Relaxed structures: Fm-3m Ag(110) on P63/mmc YSF(10-10)

6 cells of Ag(110) on 1 of YSF(10-10), with [001] along [1-210]; the film is strained by −1.4% and −3.5% in the plane and +2.6% along its normal. The learned potential PET-MAD placed the film on the substrate, for up to three pairs of terminations. DFT then relaxed up to 6 Å on each side of the interface, with the rest of the substrate held and the rest of the film rigid, and the same atoms of each slab alone.

The interface (Ag48F24S24Y24), relaxed in r2SCAN+rVV10:
120
Lattice="4.0266 0 0 0 16.708 0 0 0 48" pbc="T T F"
F 2.008 4.375 7.403
S 0.001 1.467 7.959
Y 4.019 4.144 8.313
S 0.004 6.968 8.263
Y 2.014 0.692 9.482
Y 2.016 8.198 9.462
F 2.014 12.564 9.512
F 2.017 3.252 9.663
S 0.004 15.524 10.388
F 0.003 4.552 10.477
S 0 9.873 10.488
Y 4.026 12.713 10.645
Y 2.012 4.185 11.768
S 2.015 6.934 11.806
F 2.017 13.079 11.858
S 2.013 1.499 12.034
F 4.025 4.122 12.839
Y 0.002 8.441 12.879
F 0.002 12.199 12.853
Y 0.001 16.642 12.892
F 2.013 4.177 14.074
S 2.013 9.796 14.074
Y 2.013 12.531 14.074
S 2.013 15.266 14.074
S 0 1.442 15.237
Y 0 4.177 15.237
S 0 6.912 15.237
F 0 12.531 15.237
Y 2.013 0 16.399
F 2.013 4.177 16.399
Y 2.013 8.354 16.399
F 2.013 12.531 16.399
F 0 4.177 17.562
S 0 9.796 17.562
Y 0 12.531 17.562
S 0 15.266 17.562
S 2.013 1.442 18.724
Y 2.013 4.177 18.724
S 2.013 6.912 18.724
F 2.013 12.531 18.724
Y 0 0 19.886
F 0 4.177 19.886
Y 0 8.354 19.886
F 0 12.531 19.886
F 2.013 4.177 21.049
S 2.013 9.796 21.049
Y 2.013 12.531 21.049
S 2.013 15.266 21.049
S 0 1.442 22.211
Y 0 4.177 22.211
S 0 6.912 22.211
F 0 12.531 22.211
Y 2.012 0.065 23.435
F 2.011 3.808 23.422
Y 2.01 8.328 23.407
F 2.013 12.293 23.381
F 4.024 4.667 24.416
Y 0.002 12.578 24.449
S 4.022 9.769 24.507
S 4.024 15.344 24.613
Y 2.011 4.244 25.644
F 2.015 13.069 25.608
S 2.006 1.495 25.803
S 1.999 6.988 25.855
F 0 11.925 26.534
F 4.024 4.09 26.738
Y 4.008 8.536 26.917
Y 4.017 0.04 26.995
Y 2.055 12.567 27.742
S 1.999 15.315 28.031
S 1.99 9.849 28.119
F 0.022 12.898 28.673
Ag 1.694 2.746 30.185
Ag 1.698 5.524 30.204
Ag 1.702 8.277 30.24
Ag 1.698 16.703 30.215
Ag 1.713 11.083 30.516
Ag 1.709 13.919 30.532
Ag 3.72 1.375 31.623
Ag 3.71 4.133 31.633
Ag 3.722 6.896 31.637
Ag 3.723 9.652 31.821
Ag 3.717 15.333 31.825
Ag 3.715 12.489 31.866
Ag 1.702 0.001 33.2
Ag 1.706 2.753 33.174
Ag 1.706 5.512 33.181
Ag 1.706 8.268 33.207
Ag 1.701 11.077 33.316
Ag 1.701 13.9 33.324
Ag 3.715 1.369 34.666
Ag 3.719 4.131 34.657
Ag 3.716 6.894 34.672
Ag 3.716 9.672 34.737
Ag 3.715 15.302 34.739
Ag 3.716 12.487 34.757
Ag 1.702 2.739 36.199
Ag 1.702 5.524 36.199
Ag 1.702 8.309 36.199
Ag 1.702 11.093 36.199
Ag 1.702 13.878 36.199
Ag 1.702 16.663 36.199
Ag 3.714 1.35 37.666
Ag 3.714 4.135 37.666
Ag 3.714 6.919 37.666
Ag 3.714 9.704 37.666
Ag 3.714 12.489 37.666
Ag 3.714 15.273 37.666
Ag 1.699 2.738 39.185
Ag 1.699 5.522 39.185
Ag 1.699 8.307 39.185
Ag 1.699 11.092 39.185
Ag 1.699 13.877 39.185
Ag 1.699 16.661 39.185
Ag 3.71 1.345 40.572
Ag 3.71 4.13 40.572
Ag 3.71 6.915 40.572
Ag 3.71 9.699 40.572
Ag 3.71 12.484 40.572
Ag 3.71 15.269 40.572

The strained slab of Fm-3m Ag(110) alone (Ag48), relaxed in r2SCAN+rVV10:
48
Lattice="4.0266 0 0 0 16.708 0 0 0 24" pbc="T T F"
Ag 1.695 2.726 6.897
Ag 1.696 5.511 6.896
Ag 1.696 8.295 6.898
Ag 1.696 11.08 6.896
Ag 1.696 13.865 6.897
Ag 1.695 16.65 6.897
Ag 3.709 1.333 8.279
Ag 3.709 4.118 8.278
Ag 3.709 6.903 8.28
Ag 3.709 9.688 8.279
Ag 3.709 12.472 8.278
Ag 3.709 15.257 8.279
Ag 1.696 2.726 9.792
Ag 1.696 5.511 9.792
Ag 1.697 8.296 9.793
Ag 1.696 11.08 9.792
Ag 1.696 13.864 9.792
Ag 1.696 16.649 9.792
Ag 3.71 1.333 11.248
Ag 3.71 4.118 11.249
Ag 3.71 6.903 11.249
Ag 3.71 9.688 11.249
Ag 3.71 12.472 11.248
Ag 3.71 15.257 11.249
Ag 1.697 2.726 12.745
Ag 1.697 5.51 12.745
Ag 1.697 8.295 12.745
Ag 1.697 11.08 12.745
Ag 1.697 13.864 12.745
Ag 1.697 16.649 12.745
Ag 3.708 1.336 14.212
Ag 3.708 4.121 14.212
Ag 3.708 6.906 14.212
Ag 3.708 9.69 14.212
Ag 3.708 12.475 14.212
Ag 3.708 15.26 14.212
Ag 1.693 2.724 15.731
Ag 1.693 5.509 15.731
Ag 1.693 8.293 15.731
Ag 1.693 11.078 15.731
Ag 1.693 13.863 15.731
Ag 1.693 16.648 15.731
Ag 3.704 1.332 17.117
Ag 3.704 4.116 17.117
Ag 3.704 6.901 17.117
Ag 3.704 9.686 17.117
Ag 3.704 12.47 17.117
Ag 3.704 15.255 17.117
